Relaxed structures: I4/mmm TiAl3(001) on Cmcm La3TaO7(001)

6 cells of TiAl3(001) on 2 of La3TaO7(001), with [100] along [010]; the film is strained by −1.3% and −2.4% in the plane and +0.7% along its normal. The learned potential PET-MAD placed the film on the substrate, for up to three pairs of terminations. DFT then relaxed up to 6 Å on each side of the interface, with the rest of the substrate held and the rest of the film rigid, and the same atoms of each slab alone.

The interface (54 Al, 30 La, 70 O, 10 Ta and 18 Ti atoms), relaxed in r2SCAN+rVV10:
182
Lattice="-4.2081 6.2433 0 -9.2628 -6.2433 0 0 0 44.8" pbc="T T F"
O -8.528 2.657 7.241
O -1.793 2.657 7.241
O -7.96 -5.176 7.272
La -8.605 -3.038 7.324
O -8.208 -0.805 7.275
O -1.473 -0.805 7.275
La -9.952 0.588 7.315
La -3.217 0.588 7.315
O -5.433 1.067 7.272
La -6.077 3.206 7.324
O -6.591 -2.692 8.807
O -11.026 -1.144 8.804
O -4.291 -1.144 8.804
O -4.063 3.551 8.807
La -13.363 -0.158 9.009
La -6.628 -0.158 9.009
Ta -4.654 -3.089 9.073
Ta -2.127 3.154 9.073
O -9.451 -3.385 9.444
O -9.322 1.249 9.44
O -2.587 1.249 9.44
O -6.924 2.858 9.444
O -4.929 -2.681 11.047
O -7.805 -0.982 11.01
O -12.157 0.623 11.015
O -5.421 0.623 11.015
O -2.401 3.562 11.047
O -5.278 5.261 11.01
La -7.554 -3.319 11.056
La -10.088 -0.487 11.057
La -3.353 -0.487 11.057
La -5.027 2.925 11.056
O -9.432 -3.503 12.694
O -9.212 1.186 12.694
O -2.477 1.186 12.694
O -6.905 2.741 12.694
Ta -4.631 -3.122 12.961
La -6.736 0 12.961
La 0 0 12.961
Ta -2.104 3.122 12.961
O -6.566 -2.741 13.228
O -10.994 -1.186 13.228
O -4.259 -1.185 13.228
O -4.039 3.503 13.228
O -8.168 -5.273 14.898
La -8.424 -2.955 14.898
O -8.046 -0.651 14.898
O -1.31 -0.651 14.898
La -10.098 0.456 14.898
La -3.362 0.456 14.898
O -5.641 0.97 14.898
O -8.567 2.717 14.898
O -1.831 2.717 14.898
La -5.897 3.288 14.898
O -6.566 -2.741 16.569
O -10.994 -1.186 16.569
O -4.259 -1.185 16.569
O -4.039 3.503 16.569
Ta -4.631 -3.122 16.835
La -6.736 0 16.835
La 0 0 16.835
Ta -2.104 3.122 16.835
O -9.432 -3.503 17.102
O -9.212 1.186 17.102
O -2.477 1.186 17.102
O -6.905 2.741 17.102
La -7.574 -3.288 18.772
O -4.904 -2.717 18.772
O -7.83 -0.97 18.772
La -10.108 -0.456 18.772
La -3.373 -0.456 18.772
O -12.161 0.651 18.772
O -5.425 0.651 18.772
La -5.047 2.955 18.772
O -2.377 3.527 18.772
O -5.303 5.273 18.772
O -2.446 1.189 20.43
O -6.952 2.723 20.396
O -9.395 -3.531 20.483
O -9.229 1.174 20.518
La -9.327 -6.117 20.627
La -6.774 -0.002 20.637
Ta -11.367 -3.072 20.733
Ta -4.673 -3.103 20.784
O -4.023 3.47 20.933
O -6.598 -2.727 20.993
O -10.928 -1.201 21.024
O -4.241 -1.172 20.999
O -1.376 -0.599 22.525
O -5.655 0.958 22.502
La -5.995 3.316 22.55
O -8.035 -5.296 22.612
O -11.006 -3.574 22.643
O -8.058 -0.769 22.633
La -3.383 0.544 22.609
O -8.606 2.772 22.698
La -8.483 -3.054 22.78
La -9.96 0.528 22.755
O -3.991 3.479 23.751
La -6.625 -0.054 24.341
La -4.082 5.927 24.259
O -3.999 -1.064 24.448
O -11.142 -1.289 24.643
Ta -2.315 3.099 24.596
O -6.404 -2.55 24.69
O -9.814 -4.185 24.83
O -6.586 2.684 24.821
O -8.79 1.135 24.871
Ta -8.649 3.224 24.906
O -3.168 1.34 25.316
Ti -3.65 -0.431 26.331
Ti -6.053 2.89 26.622
Ti -9.811 -4.327 26.793
Ti -6.651 -2.416 26.761
Ti -8.836 0.919 26.811
Ti -11.832 -1.395 26.929
Al -9.206 -1.757 27.032
Al -3.284 2.295 27.011
Al -11.479 1.256 27.089
Al -5.208 5.445 27.156
Al -6.211 0.219 27.315
Al -4.22 -2.811 27.44
Al -2.112 0.819 29.031
Al -8.295 -3.364 29.087
Al -10.866 -2.856 29.075
Al -10.393 -0.293 29.092
Al -12.968 0.272 29.111
Al -4.682 1.343 29.13
Al -4.175 3.911 29.094
Al -6.781 4.444 29.15
Al -5.224 -1.298 29.217
Al -7.829 -0.792 29.153
Al -7.317 1.826 29.158
Al -9.948 2.312 29.177
Al -9.834 -4.408 31.246
Ti -6.247 0.274 31.221
Ti -11.446 1.31 31.24
Ti -3.161 2.346 31.209
Ti -8.352 3.396 31.241
Ti -5.272 5.48 31.209
Al -6.754 -2.336 31.291
Ti -9.346 -1.817 31.251
Al -11.936 -1.295 31.267
Al -3.648 -0.241 31.264
Al -8.854 0.783 31.279
Al -5.752 2.882 31.269
Al -8.288 -3.373 33.391
Al -10.884 -2.852 33.385
Al -5.2 -1.291 33.391
Al -7.797 -0.771 33.385
Al -10.392 -0.251 33.391
Al -12.988 0.27 33.385
Al -2.113 0.79 33.391
Al -4.709 1.31 33.385
Al -7.304 1.83 33.391
Al -9.901 2.351 33.385
Al -4.217 3.911 33.391
Al -6.813 4.432 33.385
Ti -9.832 -4.412 35.549
Ti -6.744 -2.331 35.549
Al -9.342 -1.81 35.499
Ti -11.936 -1.29 35.549
Ti -3.657 -0.25 35.549
Al -6.254 0.271 35.499
Ti -8.848 0.791 35.549
Al -11.446 1.312 35.499
Al -3.167 2.352 35.499
Ti -5.761 2.872 35.549
Al -8.358 3.393 35.499
Al -5.271 5.474 35.499
Al -8.29 -3.369 37.621
Al -10.887 -2.848 37.624
Al -5.203 -1.288 37.621
Al -7.799 -0.766 37.624
Al -10.395 -0.248 37.621
Al -12.991 0.274 37.624
Al -2.115 0.793 37.621
Al -4.712 1.315 37.624
Al -7.307 1.833 37.621
Al -9.903 2.355 37.624
Al -4.219 3.914 37.621
Al -6.816 4.436 37.624

The strained slab of I4/mmm TiAl3(001) alone (54 Al and 18 Ti atoms), relaxed in r2SCAN+rVV10:
72
Lattice="-4.2081 6.2433 0 -9.2628 -6.2433 0 0 0 24" pbc="T T F"
Al -9.347 -1.813 6.574
Al -6.26 0.268 6.574
Al -11.451 1.309 6.574
Al -3.172 2.35 6.574
Al -8.364 3.39 6.574
Al -5.276 5.471 6.574
Ti -9.839 -4.414 6.701
Ti -6.751 -2.333 6.701
Ti -11.943 -1.292 6.701
Ti -3.664 -0.252 6.701
Ti -8.855 0.789 6.701
Ti -5.768 2.87 6.701
Al -8.295 -3.374 8.787
Al -10.891 -2.853 8.802
Al -5.207 -1.292 8.787
Al -7.803 -0.772 8.802
Al -10.399 -0.252 8.787
Al -12.995 0.268 8.802
Al -2.12 0.789 8.787
Al -4.716 1.309 8.802
Al -7.311 1.829 8.787
Al -9.907 2.35 8.802
Al -4.224 3.91 8.787
Al -6.82 4.431 8.802
Al -9.839 -4.414 10.938
Al -6.751 -2.333 10.938
Al -11.943 -1.292 10.938
Al -3.664 -0.252 10.938
Al -8.855 0.789 10.937
Al -5.768 2.87 10.937
Ti -9.347 -1.813 10.984
Ti -6.259 0.268 10.984
Ti -11.451 1.309 10.984
Ti -3.172 2.349 10.984
Ti -8.364 3.39 10.984
Ti -5.276 5.471 10.984
Al -8.295 -3.374 13.124
Al -10.891 -2.853 13.118
Al -5.207 -1.293 13.124
Al -7.803 -0.772 13.118
Al -10.399 -0.252 13.124
Al -12.995 0.268 13.118
Al -2.119 0.788 13.124
Al -4.716 1.309 13.118
Al -7.311 1.829 13.124
Al -9.908 2.349 13.118
Al -4.223 3.91 13.124
Al -6.82 4.43 13.118
Al -9.348 -1.811 15.232
Al -6.261 0.27 15.232
Al -11.452 1.31 15.232
Al -3.173 2.351 15.232
Al -8.365 3.391 15.232
Al -5.277 5.473 15.232
Ti -9.838 -4.413 15.282
Ti -6.751 -2.332 15.282
Ti -11.943 -1.291 15.282
Ti -3.663 -0.251 15.282
Ti -8.855 0.79 15.282
Ti -5.767 2.871 15.282
Al -8.297 -3.371 17.354
Al -10.893 -2.849 17.357
Al -5.21 -1.29 17.354
Al -7.806 -0.768 17.357
Al -10.401 -0.249 17.354
Al -12.998 0.273 17.357
Al -2.122 0.791 17.354
Al -4.718 1.313 17.357
Al -7.314 1.832 17.354
Al -9.91 2.354 17.357
Al -4.226 3.913 17.354
Al -6.822 4.435 17.357

The interface (54 Al, 30 La, 70 O, 10 Ta and 18 Ti atoms), relaxed in r2SCAN+rVV10:
182
Lattice="-4.2081 6.2433 0 -9.2628 -6.2433 0 0 0 44.8" pbc="T T F"
O -9.532 -3.408 6.985
O -9.265 1.31 6.975
O -2.53 1.31 6.975
O -7.004 2.835 6.985
La -13.352 -0.172 7.277
La -6.617 -0.172 7.277
O -6.568 -2.549 7.403
O -11.167 -1.118 7.41
O -4.432 -1.118 7.41
Ta -8.837 3.112 7.387
Ta -2.101 3.112 7.387
O -4.041 3.694 7.403
La -8.291 -3.019 8.999
La -10.086 0.312 8.998
La -3.351 0.312 8.998
La -5.764 3.225 8.999
O -8.174 -5.349 9.075
O -7.965 -0.669 9.07
O -1.229 -0.669 9.07
O -5.647 0.894 9.075
O -8.587 2.718 9.195
O -1.851 2.718 9.195
O -6.55 -2.727 10.841
O -11.006 -1.199 10.835
O -4.271 -1.199 10.835
O -4.023 3.517 10.841
La -6.71 -0.038 11.086
Ta -8.818 3.091 11.139
Ta -2.082 3.091 11.139
La -4.183 6.205 11.086
O -9.42 -3.518 11.338
O -9.203 1.169 11.344
O -2.468 1.169 11.344
O -6.893 2.725 11.338
La -7.574 -3.288 13.026
O -4.904 -2.717 13.026
O -7.83 -0.97 13.026
La -10.108 -0.456 13.026
La -3.373 -0.456 13.026
O -12.161 0.651 13.026
O -5.425 0.651 13.026
La -5.047 2.955 13.026
O -2.377 3.527 13.026
O -5.303 5.273 13.026
O -9.432 -3.503 14.696
O -9.212 1.186 14.696
O -2.477 1.186 14.696
O -6.905 2.741 14.696
Ta -4.631 -3.122 14.963
La -6.736 0 14.963
La 0 0 14.963
Ta -2.104 3.122 14.963
O -6.566 -2.741 15.23
O -10.994 -1.186 15.23
O -4.259 -1.185 15.23
O -4.039 3.503 15.23
O -8.168 -5.273 16.9
La -8.424 -2.955 16.9
O -8.046 -0.651 16.9
O -1.31 -0.651 16.9
La -10.098 0.456 16.9
La -3.362 0.456 16.9
O -5.641 0.97 16.9
O -8.567 2.717 16.9
O -1.831 2.717 16.9
La -5.897 3.288 16.9
O -6.566 -2.741 18.571
O -10.994 -1.186 18.571
O -4.259 -1.185 18.571
O -4.039 3.503 18.571
Ta -4.631 -3.122 18.838
La -6.736 0 18.838
La 0 0 18.838
Ta -2.104 3.122 18.838
O -9.432 -3.503 19.104
O -9.212 1.186 19.104
O -2.477 1.186 19.104
O -6.905 2.741 19.104
La -7.478 -3.336 20.684
O -4.898 -2.755 20.748
La -3.335 -0.48 20.702
O -5.467 0.621 20.716
La -4.955 2.954 20.745
O -11.607 -2.738 20.783
O -7.882 -1.037 20.777
La -10.186 -0.57 20.793
O -5.271 5.331 20.811
O -12.161 0.662 20.882
O -3.009 1.341 22.36
O -6.867 2.696 22.389
La -6.641 -0.075 22.522
O -9.156 1.17 22.453
O -4.339 -1.159 22.801
Ta -8.738 3.093 22.783
O -9.739 -3.823 22.917
O -6.533 -2.67 22.856
La -13.362 -0.128 22.864
O -4.225 3.772 22.863
O -11.134 -1.226 23.011
Ta -2.341 3.043 23.035
La -8.107 -3.138 24.515
La -3.507 0.182 24.543
La -9.812 0.366 24.597
La -5.756 3.031 24.559
O -8.47 2.983 24.684
O -6.205 0.537 24.818
O -2.905 2.519 24.802
O -1.401 -0.806 24.911
O -11.93 0.949 25.059
O -9.615 -1.739 25.354
Ti -6.346 0.309 26.747
Ti -1.286 -0.806 26.901
Ti -8.548 3.28 26.904
Ti -7.462 -4.986 27.145
Ti -3.361 2.3 27.126
Ti -9.554 -1.858 27.208
Al -10.034 -4.458 27.383
Al -6.896 -2.361 27.357
Al -12.178 -1.357 27.397
Al -3.857 -0.333 27.453
Al -9.013 0.752 27.5
Al -5.944 2.848 27.489
Al -8.991 -6.017 29.36
Al -5.894 -3.929 29.365
Al -8.479 -3.431 29.386
Al -11.092 -2.914 29.375
Al -2.805 -1.855 29.381
Al -5.398 -1.354 29.383
Al -7.983 -0.829 29.397
Al -10.606 -0.292 29.386
Al -2.314 0.755 29.378
Al -4.895 1.259 29.376
Al -7.504 1.795 29.401
Al -4.401 3.858 29.399
Al -7.432 -4.977 31.532
Ti -10.031 -4.469 31.513
Al -4.351 -2.902 31.53
Ti -6.944 -2.376 31.497
Al -9.543 -1.864 31.524
Ti -12.139 -1.334 31.508
Al -1.262 -0.818 31.523
Ti -3.855 -0.302 31.494
Al -6.445 0.223 31.521
Ti -9.043 0.74 31.504
Al -3.363 2.3 31.536
Ti -5.96 2.824 31.493
Al -8.487 -3.422 33.649
Al -5.4 -1.34 33.649
Al -10.591 -0.3 33.649
Al -2.312 0.741 33.649
Al -7.504 1.781 33.649
Al -4.416 3.862 33.649
Al -8.978 -6.023 33.656
Al -5.891 -3.942 33.656
Al -11.082 -2.901 33.656
Al -2.803 -1.861 33.656
Al -7.995 -0.82 33.656
Al -4.907 1.261 33.656
Ti -7.435 -4.981 35.814
Al -10.032 -4.461 35.764
Ti -4.347 -2.9 35.814
Al -6.945 -2.38 35.764
Ti -9.539 -1.86 35.814
Al -12.136 -1.339 35.764
Ti -1.26 -0.819 35.814
Al -3.857 -0.298 35.764
Ti -6.451 0.222 35.814
Al -9.049 0.742 35.764
Ti -3.364 2.303 35.814
Al -5.961 2.823 35.764
Al -8.981 -6.02 37.886
Al -5.893 -3.939 37.886
Al -8.49 -3.417 37.889
Al -11.085 -2.898 37.886
Al -2.806 -1.858 37.886
Al -5.402 -1.336 37.889
Al -7.997 -0.817 37.886
Al -10.594 -0.295 37.889
Al -2.314 0.745 37.889
Al -4.91 1.264 37.886
Al -7.506 1.786 37.889
Al -4.418 3.867 37.889

The interface (54 Al, 30 La, 70 O, 10 Ta and 18 Ti atoms), relaxed in r2SCAN+rVV10:
182
Lattice="-4.2081 6.2433 0 -9.2628 -6.2433 0 0 0 44.8" pbc="T T F"
O -8.528 2.657 7.135
O -1.793 2.657 7.135
O -7.96 -5.176 7.167
La -8.605 -3.038 7.218
O -8.208 -0.805 7.169
O -1.473 -0.805 7.169
La -9.952 0.588 7.209
La -3.217 0.588 7.209
O -5.433 1.067 7.167
La -6.077 3.206 7.218
O -6.591 -2.692 8.701
O -11.026 -1.144 8.698
O -4.291 -1.144 8.698
O -4.063 3.551 8.701
La -13.363 -0.158 8.903
La -6.628 -0.158 8.903
Ta -4.654 -3.089 8.967
Ta -2.127 3.154 8.967
O -9.451 -3.385 9.338
O -9.322 1.249 9.334
O -2.587 1.249 9.334
O -6.924 2.858 9.338
O -4.929 -2.681 10.941
O -7.805 -0.982 10.905
O -12.157 0.623 10.909
O -5.421 0.623 10.909
O -2.401 3.562 10.941
O -5.278 5.261 10.905
La -7.554 -3.319 10.95
La -10.088 -0.487 10.951
La -3.353 -0.487 10.951
La -5.027 2.925 10.95
O -9.432 -3.503 12.588
O -9.212 1.186 12.588
O -2.477 1.186 12.588
O -6.905 2.741 12.588
Ta -4.631 -3.122 12.855
La -6.736 0 12.855
La 0 0 12.855
Ta -2.104 3.122 12.855
O -6.566 -2.741 13.122
O -10.994 -1.186 13.122
O -4.259 -1.185 13.122
O -4.039 3.503 13.122
O -8.168 -5.273 14.792
La -8.424 -2.955 14.792
O -8.046 -0.651 14.792
O -1.31 -0.651 14.792
La -10.098 0.456 14.792
La -3.362 0.456 14.792
O -5.641 0.97 14.792
O -8.567 2.717 14.792
O -1.831 2.717 14.792
La -5.897 3.288 14.792
O -6.566 -2.741 16.463
O -10.994 -1.186 16.463
O -4.259 -1.185 16.463
O -4.039 3.503 16.463
Ta -4.631 -3.122 16.73
La -6.736 0 16.73
La 0 0 16.73
Ta -2.104 3.122 16.73
O -9.432 -3.503 16.996
O -9.212 1.186 16.996
O -2.477 1.186 16.996
O -6.905 2.741 16.996
La -7.574 -3.288 18.667
O -4.904 -2.717 18.667
O -7.83 -0.97 18.667
La -10.108 -0.456 18.667
La -3.373 -0.456 18.667
O -12.161 0.651 18.667
O -5.425 0.651 18.667
La -5.047 2.955 18.667
O -2.377 3.527 18.667
O -5.303 5.273 18.667
O -9.44 -3.544 20.349
O -9.165 1.166 20.337
O -2.527 1.2 20.338
O -6.895 2.733 20.268
La -6.808 0.113 20.541
La -0.117 0.144 20.535
Ta -4.631 -3.109 20.616
Ta -2.144 3.161 20.63
O -6.542 -2.791 20.889
O -10.859 -1.24 20.916
O -4.163 -1.237 20.941
O -4.038 3.578 20.857
O -8.142 -5.247 22.381
O -5.623 1.075 22.406
O -7.978 -0.668 22.516
O -1.369 -0.52 22.528
O -8.398 2.586 22.545
La -5.939 3.404 22.499
La -8.494 -2.94 22.557
La -10.055 0.542 22.59
La -3.394 0.517 22.629
O -1.865 2.62 22.57
O -4.014 3.854 23.822
O -6.51 -3.331 23.862
O -10.826 -1.261 24.023
O -4.562 -1.248 24.065
La -13.243 -0.096 24.211
La -6.704 0.195 24.252
Ta -4.748 -3.074 24.429
Ta -2.301 3.282 24.453
O -6.864 2.669 24.76
O -8.961 1.007 24.855
O -9.994 -4.164 24.955
O -3.408 1.684 25.03
Al -9.166 0.639 26.631
Al -6.518 2.826 26.567
Al -10.168 -4.553 26.794
Al -3.817 1.939 26.787
Al -7.286 -2.455 26.987
Al -12.394 -1.578 27.013
Al -1.515 -0.904 27.016
Al -9.814 -1.919 27.104
Al -4.128 -0.631 27.055
Al -11.808 1.085 27.136
Al -4.818 -3.049 27.234
Al -6.569 0.113 27.285
Ti -8.785 -3.59 29.049
Ti -2.576 0.609 29.008
Ti -4.732 3.647 28.978
Al -9.247 -6.22 29.109
Al -11.38 -3.054 29.057
Al -3.088 -2.008 29.133
Ti -10.838 -0.455 29.081
Ti -7.797 1.632 29.056
Al -6.201 -4.107 29.213
Ti -5.7 -1.51 29.203
Al -8.272 -0.978 29.175
Al -5.161 1.083 29.232
Al -10.309 -4.631 31.206
Al -9.839 -2.028 31.239
Al -12.427 -1.51 31.209
Al -1.54 -0.983 31.23
Al -4.127 -0.462 31.249
Al -9.337 0.572 31.245
Al -3.63 2.147 31.23
Al -6.235 2.668 31.223
Al -7.727 -5.162 31.26
Al -4.625 -3.066 31.261
Al -7.242 -2.55 31.255
Al -6.744 0.06 31.271
Ti -9.262 -6.188 33.373
Ti -6.175 -4.107 33.373
Al -8.772 -3.587 33.431
Ti -11.366 -3.067 33.373
Ti -3.087 -2.026 33.373
Al -5.684 -1.506 33.431
Ti -8.279 -0.986 33.373
Al -10.876 -0.465 33.431
Al -2.597 0.575 33.431
Ti -5.191 1.096 33.373
Al -7.789 1.616 33.431
Al -4.701 3.697 33.431
Al -7.72 -5.146 35.578
Al -10.315 -4.626 35.583
Al -4.632 -3.065 35.578
Al -7.227 -2.545 35.583
Al -9.824 -2.025 35.578
Al -12.419 -1.504 35.583
Al -1.545 -0.984 35.578
Al -4.14 -0.464 35.583
Al -6.737 0.057 35.578
Al -9.331 0.577 35.583
Al -3.649 2.138 35.578
Al -6.244 2.658 35.583
Al -9.265 -6.188 37.743
Al -6.178 -4.107 37.743
Ti -8.772 -3.587 37.657
Al -11.369 -3.066 37.743
Al -3.09 -2.026 37.743
Ti -5.685 -1.506 37.657
Al -8.282 -0.985 37.743
Ti -10.877 -0.465 37.657
Ti -2.597 0.575 37.657
Al -5.194 1.096 37.743
Ti -7.789 1.616 37.657
Ti -4.701 3.697 37.657

The strained slab of I4/mmm TiAl3(001) alone (54 Al and 18 Ti atoms), relaxed in r2SCAN+rVV10:
72
Lattice="-4.2081 6.2433 0 -9.2628 -6.2433 0 0 0 24" pbc="T T F"
Al -7.717 -5.151 6.659
Al -10.313 -4.631 6.658
Al -4.63 -3.07 6.659
Al -7.226 -2.549 6.658
Al -9.822 -2.03 6.659
Al -12.417 -1.509 6.658
Al -1.542 -0.989 6.659
Al -4.138 -0.469 6.658
Al -6.733 0.052 6.659
Al -9.329 0.571 6.658
Al -3.646 2.133 6.659
Al -6.242 2.653 6.658
Ti -8.769 -3.59 8.687
Ti -5.682 -1.509 8.687
Ti -10.873 -0.469 8.687
Ti -2.594 0.572 8.687
Ti -7.786 1.612 8.687
Ti -4.698 3.694 8.687
Al -9.261 -6.192 8.773
Al -6.173 -4.111 8.773
Al -11.365 -3.07 8.773
Al -3.086 -2.03 8.773
Al -8.277 -0.989 8.773
Al -5.19 1.092 8.773
Al -7.717 -5.151 10.859
Al -10.313 -4.631 10.851
Al -4.629 -3.07 10.859
Al -7.225 -2.55 10.851
Al -9.82 -2.029 10.859
Al -12.417 -1.509 10.851
Al -1.541 -0.989 10.859
Al -4.138 -0.468 10.851
Al -6.733 0.052 10.859
Al -9.329 0.572 10.851
Al -3.645 2.133 10.859
Al -6.242 2.653 10.851
Ti -9.26 -6.191 12.989
Ti -6.172 -4.11 12.989
Al -8.77 -3.59 13.047
Ti -11.364 -3.069 12.989
Ti -3.084 -2.029 12.989
Al -5.682 -1.509 13.047
Ti -8.276 -0.988 12.989
Al -10.874 -0.468 13.047
Al -2.595 0.572 13.047
Ti -5.189 1.093 12.989
Al -7.786 1.613 13.047
Al -4.699 3.694 13.047
Al -7.718 -5.149 15.194
Al -10.312 -4.629 15.198
Al -4.63 -3.068 15.194
Al -7.225 -2.548 15.198
Al -9.822 -2.027 15.194
Al -12.416 -1.507 15.198
Al -1.542 -0.987 15.194
Al -4.137 -0.467 15.198
Al -6.734 0.054 15.194
Al -9.329 0.574 15.198
Al -3.646 2.135 15.194
Al -6.241 2.655 15.198
Ti -8.77 -3.59 17.273
Ti -5.682 -1.509 17.273
Ti -10.874 -0.468 17.273
Ti -2.595 0.572 17.273
Ti -7.786 1.613 17.273
Ti -4.699 3.694 17.273
Al -9.263 -6.191 17.359
Al -6.175 -4.11 17.359
Al -11.367 -3.069 17.359
Al -3.088 -2.029 17.359
Al -8.279 -0.988 17.359
Al -5.192 1.093 17.359
